Relaxed structures: Fm-3m Au(111) on P-31m SrSb2O6(10-11)

16 cells of Au(111) on 3 of SrSb2O6(10-11), with [2-31] along [2-1-1-3]; the film is strained by −1.7% and −3.0% in the plane and +3.2% along its normal. The learned potential PET-MAD placed the film on the substrate, for up to three pairs of terminations. DFT then relaxed up to 6 Å on each side of the interface, with the rest of the substrate held and the rest of the film rigid, and the same atoms of each slab alone.

The interface (Au80O108Sb36Sr18), relaxed in r2SCAN+rVV10:
242
Lattice="2.643 7.0393 0 -13.2152 7.0393 0 0 0 44.8" pbc="T T F"
O -1.557 3.114 6.539
O -9.486 10.154 6.539
O -4.2 10.154 6.539
O -0.504 0.345 6.577
O -8.433 7.385 6.577
O -3.147 7.385 6.577
Sb -0.042 2.027 7.231
Sb -7.971 9.067 7.231
Sb -2.685 9.067 7.231
O -4.301 3.767 7.267
O 0.985 3.767 7.267
O -6.944 10.806 7.267
Sr -10.426 6.207 7.595
Sr -5.14 6.207 7.595
Sr 0.146 6.207 7.595
O -11.494 8.469 7.964
O -6.207 8.469 7.964
O -0.921 8.469 7.964
Sb -2.625 3.19 8.189
Sb -10.554 10.229 8.189
Sb -5.268 10.229 8.189
O -7.272 5.043 8.63
O -1.986 5.043 8.63
O -9.915 12.082 8.63
O -1.018 2.214 8.922
O -8.947 9.253 8.922
O -3.661 9.253 8.922
O -9.586 6.155 9.948
O -4.3 6.155 9.948
O 0.986 6.155 9.948
O -3.327 3.378 10.058
O -11.256 10.417 10.058
O -5.97 10.417 10.058
Sb -7.928 5.191 10.516
Sb -2.642 5.191 10.516
Sb -10.571 12.23 10.516
O -12.228 6.897 10.832
O -6.942 6.897 10.832
O -1.656 6.897 10.832
Sr 0.02 2.183 11.162
Sr -7.909 9.222 11.162
Sr -2.623 9.222 11.162
O -6.282 4.482 11.403
O -0.996 4.482 11.403
O -8.925 11.521 11.403
Sb -10.572 6.186 11.691
Sb -5.286 6.186 11.691
Sb 0 6.186 11.691
O -9.922 8.02 12.13
O -4.636 8.02 12.13
O 0.651 8.02 12.13
O -8.925 5.215 12.259
O -3.639 5.215 12.259
O 1.647 5.215 12.259
O -12.219 9.142 13.441
O -6.933 9.142 13.441
O -1.647 9.142 13.441
O -11.223 6.337 13.57
O -5.937 6.337 13.57
O -0.651 6.337 13.57
Sb -10.572 8.171 14.009
Sb -5.286 8.171 14.009
Sb 0 8.171 14.009
O -1.647 2.835 14.296
O -9.576 9.874 14.296
O -4.29 9.874 14.296
Sr -7.929 5.147 14.589
Sr -2.643 5.147 14.589
Sr -10.572 12.187 14.589
O -8.925 7.459 14.881
O -3.639 7.459 14.881
O 1.647 7.459 14.881
Sb 0 2.124 15.168
Sb -7.929 9.163 15.168
Sb -2.643 9.163 15.168
O -4.636 3.957 15.607
O 0.651 3.957 15.607
O -7.279 10.997 15.607
O -11.568 8.192 15.737
O -6.282 8.192 15.737
O -0.996 8.192 15.737
O -6.933 5.08 16.918
O -1.647 5.08 16.918
O -9.576 12.119 16.918
O -0.651 2.275 17.047
O -8.58 9.314 17.047
O -3.294 9.314 17.047
Sb -5.286 4.109 17.487
Sb 0 4.109 17.487
Sb -7.929 11.148 17.487
O -9.576 5.812 17.774
O -4.29 5.812 17.774
O 0.996 5.812 17.774
Sr -10.572 8.124 18.066
Sr -5.286 8.124 18.066
Sr 0 8.124 18.066
O -3.639 3.397 18.358
O -11.568 10.437 18.358
O -6.282 10.437 18.358
Sb -7.929 5.101 18.646
Sb -2.643 5.101 18.646
Sb -10.572 12.14 18.646
O -12.565 6.934 19.085
O -7.279 6.934 19.085
O -1.993 6.934 19.085
O -6.282 4.13 19.214
O -0.996 4.13 19.214
O -8.925 11.169 19.214
O -1.647 1.017 20.396
O -9.576 8.057 20.396
O -4.29 8.057 20.396
O -8.58 5.252 20.525
O -3.294 5.252 20.525
O -11.223 12.291 20.525
Sb 0 0.046 20.964
Sb -7.929 7.086 20.964
Sb -2.643 7.086 20.964
O -12.223 8.792 21.241
O -1.65 8.786 21.248
O -6.935 8.788 21.253
Sr 0.005 4.061 21.538
Sr -5.279 4.057 21.553
Sr -7.923 11.109 21.564
O -11.568 6.386 21.842
O -6.286 6.375 21.839
O -0.997 6.37 21.821
Sb -10.578 8.097 22.122
Sb -5.289 8.082 22.124
Sb -0.003 8.071 22.111
O -1.989 2.866 22.542
O -9.934 9.933 22.555
O -4.65 9.921 22.572
O -8.932 7.117 22.689
O -3.64 7.109 22.691
O 1.65 7.107 22.683
O -4.298 3.94 23.89
O 0.996 4.045 23.858
O -6.939 11.034 23.909
O -5.935 8.208 24.002
O -0.623 8.199 23.983
O -11.229 8.253 24
Sb -2.613 3.001 24.423
Sb -10.582 10.099 24.44
Sb -5.294 10.053 24.457
O -1.695 4.754 24.698
O -6.939 4.713 24.836
O -9.592 11.808 24.756
Sr -7.988 7.023 24.976
Sr -2.679 7.006 24.992
Sr 2.602 7.059 24.967
O -0.933 2.391 25.299
O -3.633 9.321 25.281
O -8.931 9.382 25.287
Sb -5.247 3.989 25.642
Sb 0.006 4.186 25.589
Sb -7.931 11.126 25.655
O 0.607 5.976 25.96
O -3.616 2.878 26.122
O -9.869 5.838 26.063
O -4.527 5.691 26.157
O -6.313 9.998 26.159
O -11.597 10.144 26.157
Au -1.009 4.659 28.218
Au 0.768 6.898 28.202
Au -2.842 2.519 28.347
Au -5.668 3.072 28.319
Au -9.435 6.109 28.302
Au -8.642 10.902 28.302
Au -0.06 2.031 28.394
Au -3.773 5.264 28.37
Au -6.636 5.691 28.365
Au -2.006 7.414 28.387
Au -4.807 7.876 28.397
Au -7.629 8.29 28.395
Au -10.452 8.688 28.368
Au -5.78 10.495 28.422
Au -9.629 13.529 28.364
Au -11.405 11.325 28.456
Au -0.38 0.451 30.792
Au -1.36 3.118 30.795
Au -4.154 3.572 30.791
Au -6.964 4.011 30.82
Au 0.452 5.312 30.795
Au -2.332 5.748 30.773
Au -5.139 6.212 30.839
Au -7.98 6.634 30.785
Au -10.763 7.078 30.81
Au -0.5 7.955 30.786
Au -3.309 8.419 30.819
Au -6.136 8.842 30.844
Au -8.951 9.292 30.816
Au -11.772 9.702 30.843
Au -7.135 11.484 30.788
Au -9.935 11.91 30.828
Au -1.677 1.518 33.235
Au 0.14 3.718 33.235
Au -2.668 4.157 33.235
Au -5.476 4.598 33.235
Au -8.285 5.037 33.235
Au 1.957 5.917 33.235
Au -0.851 6.357 33.235
Au -3.659 6.797 33.235
Au -6.468 7.237 33.235
Au -9.276 7.677 33.235
Au -12.084 8.117 33.235
Au -1.842 8.997 33.235
Au -4.65 9.437 33.235
Au -7.459 9.877 33.235
Au -10.267 10.317 33.235
Au -8.45 12.517 33.235
Au -0.136 2.109 35.691
Au -2.945 2.549 35.691
Au -1.127 4.749 35.691
Au -3.936 5.189 35.691
Au -6.744 5.628 35.691
Au -9.552 6.069 35.691
Au 0.69 6.948 35.691
Au -2.119 7.388 35.691
Au -4.927 7.828 35.691
Au -7.735 8.268 35.691
Au -10.543 8.708 35.691
Au -3.11 10.028 35.691
Au -5.918 10.468 35.691
Au -8.726 10.908 35.691
Au -11.534 11.348 35.691
Au -9.717 13.548 35.691
Au -0.414 0.494 38.21
Au -1.406 3.133 38.21
Au -4.214 3.573 38.21
Au -7.022 4.013 38.21
Au 0.412 5.333 38.21
Au -2.397 5.773 38.21
Au -5.205 6.213 38.21
Au -8.013 6.653 38.21
Au -10.821 7.093 38.21
Au -0.58 7.973 38.21
Au -3.388 8.413 38.21
Au -6.196 8.853 38.21
Au -9.004 9.293 38.21
Au -11.813 9.733 38.21
Au -7.187 11.493 38.21
Au -9.996 11.933 38.21

The strained slab of Fm-3m Au(111) alone (Au80), relaxed in r2SCAN+rVV10:
80
Lattice="2.643 7.0393 0 -13.2152 7.0393 0 0 0 23.04" pbc="T T F"
Au -0.041 2.104 6.592
Au -2.849 2.544 6.592
Au -1.032 4.744 6.592
Au -3.841 5.184 6.592
Au -6.649 5.624 6.592
Au -9.457 6.064 6.591
Au 0.785 6.943 6.592
Au -2.023 7.383 6.592
Au -4.832 7.823 6.592
Au -7.64 8.264 6.591
Au -10.448 8.704 6.591
Au -3.015 10.023 6.592
Au -5.823 10.463 6.591
Au -8.631 10.904 6.591
Au -11.439 11.343 6.591
Au -9.622 13.543 6.59
Au -0.329 0.48 9.094
Au -1.32 3.12 9.095
Au -4.129 3.56 9.094
Au -6.937 3.999 9.095
Au 0.497 5.32 9.094
Au -2.312 5.76 9.095
Au -5.12 6.199 9.094
Au -7.929 6.639 9.094
Au -10.737 7.079 9.094
Au -0.494 7.96 9.094
Au -3.303 8.399 9.094
Au -6.112 8.839 9.094
Au -8.92 9.278 9.093
Au -11.727 9.719 9.094
Au -7.103 11.478 9.094
Au -9.911 11.919 9.094
Au -1.601 1.513 11.525
Au 0.216 3.712 11.525
Au -2.592 4.152 11.525
Au -5.401 4.592 11.525
Au -8.209 5.032 11.525
Au 2.033 5.912 11.525
Au -0.775 6.352 11.525
Au -3.583 6.792 11.525
Au -6.392 7.232 11.525
Au -9.2 7.672 11.525
Au -12.008 8.112 11.525
Au -1.766 8.992 11.525
Au -4.574 9.432 11.525
Au -7.383 9.872 11.525
Au -10.191 10.312 11.525
Au -8.374 12.511 11.525
Au -0.06 2.103 13.981
Au -2.869 2.543 13.981
Au -1.052 4.743 13.981
Au -3.86 5.183 13.981
Au -6.668 5.623 13.981
Au -9.476 6.063 13.981
Au 0.766 6.943 13.981
Au -2.043 7.383 13.981
Au -4.851 7.823 13.981
Au -7.659 8.263 13.981
Au -10.467 8.703 13.981
Au -3.034 10.023 13.981
Au -5.842 10.463 13.981
Au -8.65 10.903 13.981
Au -11.459 11.343 13.981
Au -9.642 13.542 13.981
Au -0.339 0.488 16.499
Au -1.33 3.128 16.499
Au -4.138 3.568 16.499
Au -6.946 4.008 16.499
Au 0.487 5.328 16.499
Au -2.321 5.768 16.499
Au -5.129 6.208 16.499
Au -7.937 6.648 16.499
Au -10.746 7.088 16.499
Au -0.504 7.968 16.499
Au -3.312 8.408 16.499
Au -6.12 8.848 16.499
Au -8.928 9.287 16.499
Au -11.737 9.727 16.499
Au -7.111 11.487 16.499
Au -9.92 11.927 16.499
